Relaxed structures from a DFT study of interstitial Cu at the threading mixed (a+c) dislocation in GaN (P63mc)

They can include metastable forms and reference structures, such as a clean host or a free molecule. Learned potentials proposed many of the starting structures, and made any amorphous part.

The defect in the dipole's cell (CuGa336N336, charge -1), relaxed in r2SCAN:
673
Lattice="19.2073 -19.3712 2.4399 18.9034 19.3712 -3.2153 0 0 10.3674" pbc="T T T"
N 21.733 9.209 -1.754
N 17.018 11.985 -1.792
N 23.373 11.986 -1.761
N 20.22 11.975 -1.706
N 15.782 14.83 -1.611
N 18.879 14.761 -1.561
N 22.006 14.755 -1.582
Ga 28.05 7.436 -1.503
Ga 13.714 10.16 -1.54
Ga 15.31 7.296 -1.368
Ga 26.467 10.153 -1.357
N 20.698 17.542 -1.359
N 17.541 17.586 -1.317
Ga 24.925 7.414 -1.198
Ga 16.923 10.114 -1.231
Ga 23.323 10.149 -1.156
Ga 24.969 12.91 -1.156
Ga 15.422 12.959 -1.201
Ga 26.626 4.702 -1.14
Ga 18.56 7.349 -1.126
Ga 21.769 7.383 -1.077
Ga 20.142 10.125 -1.113
Ga 18.635 12.894 -1.054
Ga 23.508 4.645 -0.953
Ga 21.819 12.901 -1.042
Ga 20.333 4.614 -0.92
Ga 20.468 15.676 -0.859
Ga 28.59 2.059 -0.829
Ga 17.348 15.704 -0.846
Ga 22.279 1.869 -0.666
Ga 25.432 1.919 -0.741
Ga 32.203 1.24 -0.576
Ga 19.124 1.831 -0.643
Ga 19.156 18.466 -0.626
Ga 35.382 1.006 -0.547
N 32.573 4.775 -0.351
N 7.09 4.638 -0.272
Ga 12.853 0.547 -0.126
Ga 34.173 3.776 -0.082
N 10.367 4.58 -0.106
N 8.855 7.377 -0.074
Ga 9.899 0.848 0.044
Ga 3.603 0.926 0.094
Ga 6.759 0.918 0.065
N 10.502 10.149 0.061
N 12.127 7.317 0.224
Ga 16.77 -3.797 0.304
Ga 5.459 3.699 0.282
Ga 8.669 3.672 0.342
N 29.562 4.785 0.27
N 13.738 4.408 0.418
N 27.989 7.461 0.437
N 13.768 10.121 0.436
Ga 7.208 6.466 0.451
Ga 11.939 3.584 0.566
Ga 10.432 6.42 0.64
N 15.348 7.271 0.606
N 26.42 10.177 0.587
N 12.205 -4.779 0.732
Ga 31.194 4.062 0.737
N 24.902 7.411 0.748
N 16.945 10.117 0.736
Ga 15.391 -6.591 0.83
N 26.6 4.68 0.802
N 18.577 7.33 0.838
N 20.14 10.131 0.844
N 23.299 10.162 0.794
N 24.921 12.944 0.792
N 15.425 12.964 0.767
N 10.652 -7.446 0.895
Ga 31.442 -6.325 0.879
N 17.125 4.507 0.925
Ga 29.612 6.589 0.891
N 21.77 7.373 0.877
Ga 12.086 9.207 0.859
N 18.622 12.915 0.907
N 21.788 12.927 0.912
N 20.356 4.584 1.039
N 23.517 4.624 0.998
Ga 13.682 6.297 1.028
Ga 13.845 -9.278 1.079
N 28.643 1.99 1.123
Ga 28.03 9.262 1.071
Ga 13.754 11.976 1.13
N 17.27 15.732 1.111
N 20.412 15.713 1.094
N 31.924 -4.455 1.214
Ga 13.844 -4.061 1.188
N 33.611 -1.618 1.166
N 25.463 1.885 1.217
Ga 15.302 9.156 1.218
N 7.572 -7.396 1.255
Ga 12.281 -6.59 1.342
N 9.248 -4.673 1.284
N 15.996 1.651 1.342
N 19.148 1.787 1.315
N 22.305 1.839 1.29
Ga 26.512 6.519 1.312
N 19.108 18.504 1.327
N 30.316 -0.573 1.393
N 35.4 1.055 1.409
N 32.245 1.308 1.363
Ga 28.203 3.817 1.393
Ga 16.962 6.398 1.414
Ga 18.532 9.196 1.435
Ga 24.896 9.239 1.355
Ga 16.976 11.975 1.422
Ga 10.7 -9.25 1.509
N 6.206 -4.614 1.527
N 27.295 -0.815 1.499
Ga 23.379 6.476 1.519
Ga 21.737 9.219 1.477
Ga 20.198 11.968 1.521
Ga 23.372 11.983 1.474
Ga 33.519 -3.511 1.57
N 11.213 -1.987 1.57
N 21.036 -0.957 1.619
N 24.18 -0.915 1.555
Ga 15.582 3.527 1.572
Ga 20.197 6.45 1.554
Ga 15.593 14.805 1.607
N 8.088 -1.85 1.706
N 14.753 -1.359 1.697
N 17.874 -1.048 1.702
Ga 18.8 3.657 1.733
Ga 21.99 3.7 1.749
Ga 25.131 3.734 1.657
Ga 18.813 14.738 1.664
Ga 21.972 14.742 1.651
Ga 9.182 -6.51 1.796
N 26.076 -3.673 1.845
N 29.159 -3.502 1.779
N 4.944 -1.83 1.801
N 12.831 0.576 1.804
Ga 10.847 -3.823 1.861
N 22.941 -3.708 1.874
Ga 35.23 -0.816 1.883
Ga 32.131 -0.637 1.942
Ga 27.12 1.041 1.927
N 34.148 3.858 1.852
Ga 17.499 17.547 1.899
Ga 20.663 17.52 1.869
N 19.822 -3.746 1.984
N 3.627 0.948 2.049
N 6.783 0.944 2.019
N 9.912 0.888 1.995
Ga 20.782 0.915 2.045
Ga 23.941 0.953 1.991
Ga 30.342 1.388 1.997
N 23.083 -14.726 2.142
N 21.59 -6.493 2.149
N 24.773 -6.473 2.097
Ga 17.651 0.84 2.087
N 19.917 -14.718 2.22
N 24.824 -11.978 2.245
N 23.25 -9.237 2.232
N 28.024 -6.442 2.206
N 16.745 -3.879 2.239
Ga 7.802 -3.708 2.16
Ga 28.965 -1.69 2.185
Ga 14.651 0.586 2.244
Ga 33.851 2.003 2.175
N 5.482 3.72 2.24
N 21.629 -11.985 2.272
N 20.079 -9.255 2.348
N 26.466 -9.219 2.279
Ga 4.693 -3.69 2.299
Ga 22.668 -1.838 2.32
Ga 25.823 -1.792 2.26
N 8.699 3.705 2.305
N 16.79 -14.663 2.417
N 18.473 -11.975 2.444
N 18.453 -6.541 2.354
Ga 19.521 -1.88 2.407
Ga 12.881 -1.393 2.407
Ga 9.727 -0.997 2.4
N 7.226 6.48 2.411
Ga 16.375 -2.033 2.521
Ga 3.402 -0.916 2.542
Ga 6.558 -0.925 2.482
N 11.97 3.607 2.523
Ga 19.649 -18.438 2.59
N 16.93 -9.262 2.619
Ga 21.432 -4.628 2.642
Ga 24.566 -4.595 2.573
Ga 27.786 -4.509 2.566
N 31.079 3.766 2.55
N 10.467 6.437 2.608
Ga 11.573 1.712 2.722
Ga 8.405 1.826 2.742
Ga 5.239 1.856 2.741
Ga 21.493 -15.679 2.756
N 15.336 -11.943 2.768
Ga 23.208 -7.38 2.797
Ga 26.412 -7.334 2.819
N 15.331 -6.563 2.768
N 31.373 -6.571 2.802
Ga 18.357 -4.687 2.836
Ga 2.078 1.854 2.781
N 29.549 6.531 2.829
N 12.114 9.21 2.838
Ga 18.355 -15.665 2.879
Ga 23.224 -12.908 2.858
Ga 21.685 -10.158 2.927
Ga 24.86 -10.13 2.886
Ga 20.067 -7.417 2.928
Ga 32.68 4.682 2.896
Ga 20.065 -12.918 2.957
Ga 28.066 -10.131 3.006
N 13.786 -9.246 3.018
N 13.722 -3.775 3.004
Ga 7.108 4.615 2.952
N 13.739 6.31 3.007
N 27.979 9.233 3.011
Ga 18.544 -10.169 3.119
Ga 29.641 -7.337 3.099
Ga 10.37 4.544 3.108
Ga 8.841 7.374 3.146
N 13.74 12.082 3.09
Ga 16.939 -12.892 3.199
N 12.207 -11.904 3.212
Ga 16.957 -7.446 3.229
Ga 31.559 -4.567 3.159
N 15.315 9.184 3.193
N 12.217 -6.53 3.281
Ga 15.307 -4.725 3.324
N 28.106 3.727 3.332
N 26.456 6.477 3.256
N 24.867 9.224 3.301
Ga 10.45 10.175 3.287
N 16.983 6.389 3.38
Ga 12.082 7.318 3.431
N 18.542 9.199 3.397
N 21.729 9.211 3.43
N 16.989 12.005 3.392
N 23.368 11.987 3.423
Ga 15.411 -10.151 3.456
N 10.643 -9.213 3.45
N 33.354 -3.501 3.495
N 15.535 3.531 3.516
Ga 29.704 4.731 3.515
N 20.186 6.43 3.51
N 23.345 6.446 3.469
N 20.208 11.98 3.479
Ga 13.833 -12.813 3.614
N 25.067 3.681 3.604
N 18.838 14.761 3.621
N 21.99 14.756 3.603
N 15.62 14.859 3.592
Ga 13.839 -7.453 3.675
N 9.119 -6.466 3.739
N 18.761 3.628 3.692
N 21.94 3.66 3.703
Ga 13.764 4.435 3.65
Ga 28.049 7.436 3.681
Ga 13.674 10.19 3.658
N 10.746 -3.736 3.796
N 35.173 -0.803 3.831
Ga 15.3 7.306 3.818
Ga 26.465 10.153 3.827
N 20.689 17.541 3.824
Ga 12.269 -10.119 3.88
N 32.129 -0.627 3.882
N 23.879 0.903 3.947
N 27.066 0.979 3.887
N 30.291 1.293 3.939
Ga 16.91 10.124 3.949
N 17.524 17.587 3.86
Ga 12.356 -4.731 3.979
N 17.603 0.797 4.036
N 20.727 0.867 3.998
Ga 26.627 4.699 4.044
Ga 24.924 7.413 3.986
Ga 23.32 10.15 4.028
Ga 24.966 12.91 4.028
Ga 15.369 12.951 3.974
Ga 10.718 -7.425 4.14
N 7.731 -3.656 4.104
N 33.849 2.072 4.125
Ga 17.08 4.565 4.138
Ga 18.555 7.354 4.058
Ga 21.767 7.383 4.107
Ga 20.137 10.128 4.071
Ga 18.618 12.893 4.136
Ga 21.813 12.901 4.143
N 4.633 -3.647 4.248
N 25.767 -1.843 4.218
N 28.929 -1.761 4.158
N 14.613 0.557 4.176
Ga 23.51 4.643 4.231
N 22.611 -1.888 4.274
N 12.825 -1.318 4.341
Ga 20.332 4.615 4.263
Ga 17.316 15.71 4.327
Ga 20.45 15.676 4.324
N 19.466 -1.936 4.361
Ga 33.527 -1.775 4.374
N 6.498 -0.876 4.436
N 9.666 -0.943 4.359
Ga 25.441 1.908 4.443
Ga 28.598 2.052 4.355
N 19.669 -18.409 4.545
Ga 7.597 -7.396 4.497
Ga 9.277 -4.696 4.53
N 24.52 -4.639 4.528
N 27.708 -4.593 4.532
N 16.37 -2.114 4.47
N 3.348 -0.874 4.495
Ga 19.124 1.832 4.54
Ga 22.282 1.868 4.517
N 21.371 -4.673 4.591
Ga 30.322 -0.596 4.645
Ga 35.366 0.983 4.624
Ga 32.206 1.213 4.596
Ga 15.977 1.729 4.564
Ga 19.151 18.465 4.559
N 21.509 -15.658 4.709
Ga 27.312 -0.82 4.724
N 11.509 1.798 4.679
N 2.03 1.893 4.733
N 5.196 1.896 4.695
N 8.365 1.875 4.698
N 18.359 -15.634 4.827
N 23.228 -12.896 4.812
N 24.853 -10.137 4.843
N 23.168 -7.404 4.751
N 26.376 -7.371 4.783
N 18.273 -4.748 4.779
Ga 6.195 -4.627 4.765
Ga 11.161 -2.071 4.806
Ga 21.02 -0.92 4.847
Ga 24.172 -0.887 4.783
N 32.578 4.777 4.832
N 20.054 -12.904 4.905
N 21.662 -10.161 4.876
N 20.011 -7.441 4.874
Ga 8.055 -1.881 4.934
Ga 14.726 -1.277 4.936
Ga 17.858 -0.987 4.925
N 7.092 4.642 4.914
N 28.078 -10.139 4.974
N 30.967 -4.508 4.977
Ga 29.286 -3.581 5.048
Ga 4.912 -1.85 5.031
N 16.909 -12.87 5.139
N 18.504 -10.172 5.063
N 29.607 -7.364 5.053
Ga 22.933 -3.677 5.103
Ga 26.091 -3.642 5.052
Ga 12.853 0.548 5.058
Ga 34.172 3.768 5.1
N 10.368 4.586 5.079
N 8.859 7.391 5.114
N 16.883 -7.48 5.171
Ga 19.815 -3.708 5.219
Ga 9.899 0.849 5.229
Ga 6.759 0.919 5.249
Ga 18.129 -17.491 5.307
Ga 24.75 -6.439 5.322
N 15.184 -4.819 5.26
Ga 3.601 0.926 5.278
N 10.502 10.193 5.262
Ga 23.117 -14.75 5.372
N 15.354 -10.168 5.396
Ga 21.588 -6.466 5.381
Ga 27.951 -6.389 5.414
N 12.127 7.34 5.407
Ga 19.967 -14.752 5.457
Ga 21.658 -11.993 5.507
Ga 24.833 -11.981 5.471
Ga 23.256 -9.222 5.463
Ga 26.448 -9.201 5.498
Ga 16.769 -3.797 5.487
Ga 5.46 3.701 5.467
Ga 8.67 3.675 5.526
N 29.56 4.787 5.453
N 13.769 -12.846 5.552
Ga 20.105 -9.245 5.585
N 13.761 -7.489 5.614
Ga 18.475 -6.513 5.595
N 13.736 4.42 5.602
Ga 7.211 6.472 5.637
N 27.988 7.462 5.621
N 13.719 10.227 5.628
Ga 16.862 -14.715 5.658
Ga 18.524 -11.993 5.683
Ga 31.185 -6.309 5.716
N 12.205 -10.147 5.819
Ga 11.939 3.59 5.751
Ga 10.435 6.429 5.824
N 15.332 7.305 5.789
N 26.419 10.177 5.771
Ga 16.978 -9.272 5.862
N 12.204 -4.779 5.916
Ga 31.195 4.071 5.914
N 24.901 7.412 5.932
N 16.935 10.132 5.914
N 15.411 13.002 5.94
Ga 15.403 -11.978 6.009
Ga 15.389 -6.591 6.014
N 26.599 4.681 5.986
N 18.573 7.337 6.02
N 20.135 10.133 6.027
N 23.297 10.162 5.977
N 24.92 12.944 5.976
N 10.65 -7.446 6.079
N 17.12 4.518 6.108
Ga 29.612 6.591 6.075
N 21.767 7.374 6.061
Ga 12.082 9.231 6.051
N 18.611 12.921 6.094
N 21.785 12.927 6.096
N 20.355 4.587 6.222
N 23.517 4.624 6.181
Ga 13.679 6.31 6.212
Ga 13.844 -9.278 6.263
N 33.566 -1.631 6.347
N 28.644 1.991 6.308
Ga 28.029 9.262 6.254
Ga 13.674 12.138 6.27
N 20.418 15.715 6.274
N 17.291 15.751 6.272
N 7.57 -7.396 6.439
Ga 13.842 -4.062 6.372
N 25.464 1.883 6.399
Ga 15.279 9.203 6.396
Ga 12.276 -11.944 6.455
Ga 12.28 -6.59 6.526
N 9.245 -4.672 6.468
N 32.242 1.309 6.54
N 15.996 1.654 6.525
N 19.146 1.791 6.498
N 22.304 1.841 6.473
Ga 26.511 6.52 6.496
Ga 24.895 9.239 6.539
N 19.117 18.508 6.51
N 30.311 -0.581 6.578
N 35.389 1.059 6.583
Ga 28.202 3.82 6.576
Ga 16.954 6.413 6.595
Ga 18.524 9.202 6.618
Ga 16.959 11.981 6.609
Ga 10.699 -9.25 6.693
N 6.2 -4.614 6.711
N 24.178 -0.913 6.737
N 27.294 -0.829 6.67
Ga 20.194 6.453 6.737
Ga 23.377 6.476 6.702
Ga 21.734 9.22 6.661
Ga 20.193 11.97 6.705
Ga 23.37 11.983 6.657
N 11.212 -1.986 6.754
N 21.035 -0.956 6.802
Ga 15.584 3.53 6.757
Ga 25.131 3.734 6.839
Ga 21.976 14.742 6.835
Ga 15.661 14.799 6.826
Ga 33.555 -3.413 6.946
N 8.085 -1.85 6.89
N 14.753 -1.358 6.881
N 17.873 -1.047 6.886
Ga 18.798 3.662 6.916
Ga 21.988 3.701 6.932
Ga 18.823 14.746 6.851
Ga 9.18 -6.51 6.98
Ga 10.845 -3.823 7.045
N 26.062 -3.662 7.013
N 29.123 -3.532 6.981
N 4.939 -1.83 6.985
N 12.83 0.576 6.987
N 34.147 3.858 7.035
N 22.938 -3.705 7.056
Ga 35.23 -0.801 7.052
Ga 32.117 -0.608 7.138
Ga 27.12 1.039 7.104
Ga 20.67 17.521 7.053
Ga 17.516 17.555 7.09
N 19.821 -3.745 7.168
N 3.625 0.948 7.232
N 6.781 0.944 7.203
N 9.911 0.888 7.179
Ga 20.78 0.917 7.228
Ga 23.939 0.955 7.175
Ga 30.345 1.415 7.184
N 18.08 -17.45 7.258
N 23.083 -14.726 7.326
N 21.587 -6.492 7.333
N 24.765 -6.469 7.282
Ga 7.799 -3.708 7.343
Ga 17.651 0.841 7.27
N 19.914 -14.721 7.405
N 24.824 -11.977 7.429
N 23.249 -9.236 7.417
N 27.984 -6.416 7.387
N 16.744 -3.879 7.422
Ga 25.81 -1.782 7.448
Ga 28.942 -1.644 7.378
Ga 14.651 0.588 7.427
Ga 33.847 2.006 7.361
N 5.484 3.724 7.424
N 21.628 -11.986 7.457
N 20.079 -9.255 7.532
N 26.464 -9.215 7.461
N 18.452 -6.541 7.538
Ga 4.685 -3.69 7.482
Ga 22.664 -1.835 7.504
N 8.7 3.707 7.489
N 16.789 -14.667 7.601
N 18.473 -11.977 7.628
Ga 19.52 -1.879 7.591
Ga 12.881 -1.392 7.59
Ga 9.725 -0.996 7.584
N 7.236 6.492 7.596
N 31.219 -6.264 7.703
Ga 16.374 -2.032 7.705
Ga 3.398 -0.916 7.725
Ga 6.556 -0.924 7.665
N 11.971 3.608 7.708
N 31.078 3.764 7.726
Ga 19.643 -18.442 7.773
N 16.93 -9.262 7.803
Ga 21.429 -4.627 7.826
Ga 24.55 -4.592 7.759
Ga 27.66 -4.521 7.775
N 10.472 6.441 7.791
Ga 21.492 -15.68 7.94
Ga 30.578 -4.377 7.907
Ga 11.572 1.713 7.905
Ga 8.404 1.828 7.926
Ga 5.239 1.857 7.925
Ga 23.224 -12.908 8.042
N 15.338 -11.942 7.951
Ga 23.204 -7.38 7.983
Ga 26.398 -7.34 8.013
N 15.331 -6.563 7.952
Ga 18.357 -4.687 8.02
Ga 2.076 1.854 7.964
N 29.551 6.53 8.012
N 12.134 9.21 8.022
Ga 18.351 -15.672 8.062
Ga 20.065 -12.92 8.141
Ga 21.685 -10.158 8.111
Ga 24.859 -10.13 8.071
Ga 20.066 -7.417 8.112
Ga 7.112 4.622 8.135
Ga 32.679 4.681 8.079
Ga 28.068 -10.113 8.199
N 13.786 -9.246 8.202
N 13.722 -3.775 8.188
N 13.743 6.307 8.191
N 27.98 9.233 8.195
N 13.816 12.043 8.247
Ga 18.544 -10.17 8.303
Ga 29.648 -7.276 8.252
Ga 10.37 4.547 8.291
Ga 8.854 7.393 8.329
Ga 16.939 -12.895 8.382
N 12.208 -11.904 8.395
Ga 16.957 -7.446 8.413
N 26.457 6.479 8.44
N 15.342 9.166 8.364
N 12.217 -6.53 8.465
Ga 15.307 -4.725 8.507
N 28.106 3.733 8.514
N 24.869 9.224 8.485
Ga 10.498 10.227 8.465
Ga 15.412 -10.151 8.64
N 10.643 -9.214 8.634
N 16.99 6.383 8.561
Ga 12.085 7.317 8.617
N 18.552 9.192 8.579
N 15.537 3.53 8.7
Ga 29.706 4.731 8.699
N 20.189 6.427 8.694
N 23.345 6.447 8.652
Ga 13.835 -12.811 8.797
N 33.4 -3.447 8.815
N 25.064 3.687 8.785
Ga 13.765 4.432 8.833
Ga 13.839 -7.453 8.859
N 9.119 -6.466 8.923
N 18.762 3.627 8.875
N 21.94 3.66 8.886
N 10.747 -3.737 8.979
N 35.213 -0.765 8.997
Ga 12.269 -10.119 9.063
N 32.134 -0.597 9.069
N 23.875 0.905 9.131
N 27.05 1 9.061
N 30.293 1.316 9.123
Ga 12.357 -4.732 9.162
N 17.603 0.797 9.22
N 20.726 0.867 9.182
Ga 10.718 -7.426 9.324
N 7.732 -3.656 9.288
N 28.878 -1.671 9.315
N 33.855 2.08 9.312
Ga 17.083 4.562 9.322
N 4.635 -3.647 9.431
N 25.76 -1.837 9.403
N 14.613 0.556 9.36
N 19.465 -1.936 9.545
N 22.608 -1.889 9.457
N 12.826 -1.318 9.524
N 9.667 -0.944 9.542
Ga 33.586 -1.654 9.599
N 6.5 -0.877 9.62
N 19.664 -18.411 9.729
Ga 7.597 -7.396 9.68
Ga 9.277 -4.697 9.713
N 24.53 -4.633 9.711
N 27.717 -4.569 9.723
N 16.37 -2.114 9.654
N 3.352 -0.873 9.677
Ga 15.977 1.728 9.748
N 21.375 -4.673 9.775
Cu 31.615 -3.832 9.791
Ga 30.313 -0.571 9.831
N 21.509 -15.657 9.893
N 23.183 -7.4 9.936
Ga 6.196 -4.628 9.948
Ga 27.281 -0.782 9.923
N 11.509 1.795 9.862
N 2.034 1.895 9.916
N 5.197 1.895 9.878
N 8.365 1.873 9.881
N 18.358 -15.634 10.009
N 23.232 -12.893 9.996
N 24.866 -10.129 10.028
N 26.42 -7.355 9.975
N 18.274 -4.748 9.962
Ga 11.161 -2.072 9.989
Ga 21.018 -0.921 10.031
Ga 24.165 -0.885 9.971
N 20.056 -12.903 10.089
N 21.668 -10.159 10.06
N 20.017 -7.441 10.059
Ga 8.056 -1.881 10.117
Ga 14.727 -1.278 10.119
Ga 17.858 -0.987 10.109
N 18.506 -10.171 10.247
N 28.109 -10.102 10.163
N 29.772 -7.238 10.249
Ga 29.27 -3.474 10.245
Ga 4.915 -1.851 10.214
N 16.909 -12.87 10.323
Ga 22.936 -3.677 10.29
Ga 26.093 -3.631 10.269
N 16.885 -7.48 10.354
N 15.185 -4.819 10.443
Ga 19.817 -3.708 10.403
Ga 18.126 -17.49 10.488
Ga 24.772 -6.434 10.507
Ga 19.966 -14.752 10.64
Ga 23.119 -14.748 10.556
N 15.355 -10.168 10.58
Ga 23.262 -9.219 10.647
Ga 21.596 -6.466 10.565
Ga 28.019 -6.364 10.612
N 13.769 -12.847 10.736
Ga 21.66 -11.992 10.69
Ga 24.838 -11.976 10.656
Ga 26.463 -9.189 10.688
Ga 16.861 -14.714 10.841
Ga 20.108 -9.244 10.768
N 13.762 -7.489 10.798
Ga 18.478 -6.513 10.779
Ga 18.525 -11.993 10.867
N 12.207 -10.146 11.002
Ga 16.979 -9.273 11.045
Ga 15.404 -11.979 11.194
Ga 12.277 -11.943 11.639
N 18.09 -17.44 12.44
